Relaxed structures: I4/mmm Sr2ZnN2(001) on F-43m GaAs(100)

2 cells of Sr2ZnN2(001) on 2 of GaAs(100), with [110] along [001]; the film is strained by +4.0% and +4.0% in the plane and −1.4% along its normal. The learned potential PET-MAD placed the film on the substrate, for up to three pairs of terminations. DFT then relaxed up to 6 Å on each side of the interface, with the rest of the substrate held and the rest of the film rigid, and the same atoms of each slab alone.

The interface (16 As, 16 Ga, 16 N, 16 Sr and 8 Zn atoms), relaxed in r2SCAN+rVV10:
72
Lattice="3.9949 3.9949 0 -3.9949 3.9949 0 0 0 60.48" pbc="T T F"
Ga -3.994 3.994 7.374
As -0.006 2.286 7.469
As -0.003 5.702 7.468
Ga 1.994 1.995 8.976
Ga 1.993 5.991 8.975
As -2 3.992 10.424
As 1.999 3.991 10.422
Ga 0 0 11.831
Ga 0 3.995 11.831
As 0 1.998 13.244
As 0 5.992 13.244
Ga -1.998 1.998 14.656
Ga 1.998 1.998 14.656
As -1.998 3.995 16.068
As 1.997 3.995 16.068
Ga 0 0 17.481
Ga 0 3.995 17.481
As 0 1.998 18.893
As 0 5.992 18.893
Ga -1.998 1.998 20.306
Ga 1.998 1.998 20.306
As -1.998 3.995 21.718
As 1.997 3.995 21.718
Ga 0.001 0.001 23.133
Ga 0 4 23.125
As 0.002 2.007 24.532
As 0.002 5.99 24.54
Ga -1.99 1.999 25.944
Ga 1.995 2.001 25.945
As -2.213 3.997 27.414
As 2.229 3.997 27.416
Ga 0.009 4.062 28.311
Sr -1.925 1.986 30.015
Sr 1.933 1.972 30.008
N -0.008 4.163 30.204
N -0.013 0.509 30.634
Zn 0.08 3.96 32.053
Zn -3.904 4.013 32.333
N 0.135 3.849 33.86
N 0.156 7.712 34.112
Sr -1.848 5.875 34.158
Sr 2.105 5.879 34.153
Sr 0.135 3.856 36.473
Sr 0.135 7.851 36.473
N -1.862 5.855 36.65
N 2.133 5.855 36.65
Zn -1.861 5.854 38.474
Zn 2.134 5.854 38.474
N -1.861 5.855 40.299
N 2.134 5.855 40.299
Sr 0.136 3.856 40.476
Sr 0.136 7.851 40.476
Sr -1.862 5.854 42.778
Sr 2.133 5.854 42.778
N 0.136 3.857 42.955
N 0.136 7.852 42.955
Zn 0.136 3.857 44.779
Zn 0.136 7.851 44.779
N 0.136 3.857 46.604
N 0.136 7.852 46.604
Sr -1.862 5.853 46.781
Sr 2.133 5.853 46.781
Sr 0.134 3.856 49.074
Sr 0.134 7.851 49.074
N -1.86 1.86 49.245
N -1.86 5.855 49.245
Zn -1.857 1.862 51.067
Zn -1.857 5.856 51.067
N -1.858 1.862 52.888
N -1.858 5.857 52.888
Sr -3.853 3.86 53.127
Sr 0.142 3.86 53.127

The strained slab of I4/mmm Sr2ZnN2(001) alone (16 N, 16 Sr and 8 Zn atoms), relaxed in r2SCAN+rVV10:
40
Lattice="3.9949 3.9949 0 -3.9949 3.9949 0 0 0 36" pbc="T T F"
Sr -1.904 5.861 6.547
Sr 2.097 5.869 6.546
N -0.038 3.886 6.734
N -0.026 7.89 6.733
Zn 0.096 3.867 8.552
Zn 0.096 7.862 8.551
N -3.818 3.85 10.37
N 0.179 3.853 10.37
Sr -1.852 1.861 10.55
Sr -1.851 5.857 10.55
Sr -3.835 3.857 12.844
Sr 0.16 3.858 12.844
N -1.837 1.861 13.021
N -1.837 5.856 13.021
Zn -1.836 1.86 14.846
Zn -1.836 5.855 14.846
N -1.837 1.861 16.67
N -1.837 5.856 16.67
Sr -3.834 3.857 16.848
Sr 0.161 3.857 16.848
Sr -1.837 1.86 19.149
Sr -1.837 5.855 19.149
N -3.834 3.858 19.326
N 0.161 3.858 19.326
Zn -3.834 3.858 21.151
Zn 0.161 3.858 21.151
N -3.834 3.858 22.975
N 0.161 3.858 22.975
Sr -1.837 1.86 23.153
Sr -1.837 5.855 23.153
Sr -3.836 3.857 25.445
Sr 0.159 3.857 25.445
N -1.835 1.861 25.616
N -1.835 5.856 25.616
Zn -1.833 1.863 27.438
Zn -1.833 5.858 27.438
N -1.833 1.863 29.259
N -1.833 5.858 29.259
Sr -3.828 3.861 29.498
Sr 0.167 3.861 29.498

The interface (16 As, 16 Ga, 16 N, 16 Sr and 8 Zn atoms), relaxed in r2SCAN+rVV10:
72
Lattice="3.9949 3.9949 0 -3.9949 3.9949 0 0 0 60.48" pbc="T T F"
As 0.002 5.972 6.873
Ga -1.498 5.989 8.658
Ga 1.494 5.989 8.665
As -1.999 3.994 9.985
As 1.998 3.991 9.986
Ga 0 0.022 11.418
Ga -0.001 3.974 11.417
As 0 1.998 12.833
As 0 5.992 12.833
Ga -1.998 1.998 14.245
Ga 1.998 1.998 14.245
As -1.998 3.995 15.657
As 1.997 3.995 15.657
Ga 0 0 17.07
Ga 0 3.995 17.07
As 0 1.998 18.482
As 0 5.992 18.482
Ga -1.998 1.998 19.895
Ga 1.998 1.998 19.895
As -1.998 3.995 21.307
As 1.997 3.995 21.307
Ga 0 0 22.72
Ga 0 3.995 22.72
As -0.004 2.018 24.09
As -0.003 5.959 24.167
Ga -1.938 1.999 25.553
Ga 1.931 1.999 25.552
As -2.222 3.973 26.987
As 2.209 3.973 26.988
Ga -0.007 4.365 27.861
Ga -0.009 6.744 28.665
As -0.011 2.477 29.411
Sr -1.928 4.616 30.445
Sr 1.908 4.616 30.444
N -0.011 6.904 30.631
N -0.005 3.127 31.217
Zn -0.02 6.621 32.479
Zn -0.028 2.404 32.838
N -0.03 6.353 34.294
N -0.034 2.226 34.607
Sr -2.032 4.378 34.638
Sr 1.973 4.378 34.636
Sr -0.03 2.36 36.957
Sr -0.03 6.354 36.957
N -2.026 4.358 37.133
N 1.968 4.358 37.133
Zn -2.026 4.357 38.958
Zn 1.969 4.357 38.958
N -2.026 4.358 40.783
N 1.969 4.358 40.783
Sr -0.029 2.359 40.96
Sr -0.029 6.354 40.96
Sr -2.027 4.357 43.262
Sr 1.968 4.357 43.262
N -0.029 2.36 43.438
N -0.029 6.355 43.438
Zn -0.028 2.36 45.263
Zn -0.028 6.355 45.263
N -0.029 2.36 47.088
N -0.029 6.355 47.088
Sr -2.026 4.357 47.265
Sr 1.968 4.357 47.265
Sr -0.031 2.359 49.558
Sr -0.031 6.354 49.558
N -2.025 4.358 49.729
N 1.97 4.358 49.729
Zn -2.022 4.36 51.55
Zn 1.973 4.36 51.55
N -2.023 4.36 53.372
N 1.972 4.36 53.372
Sr -0.023 2.363 53.61
Sr -0.023 6.358 53.61
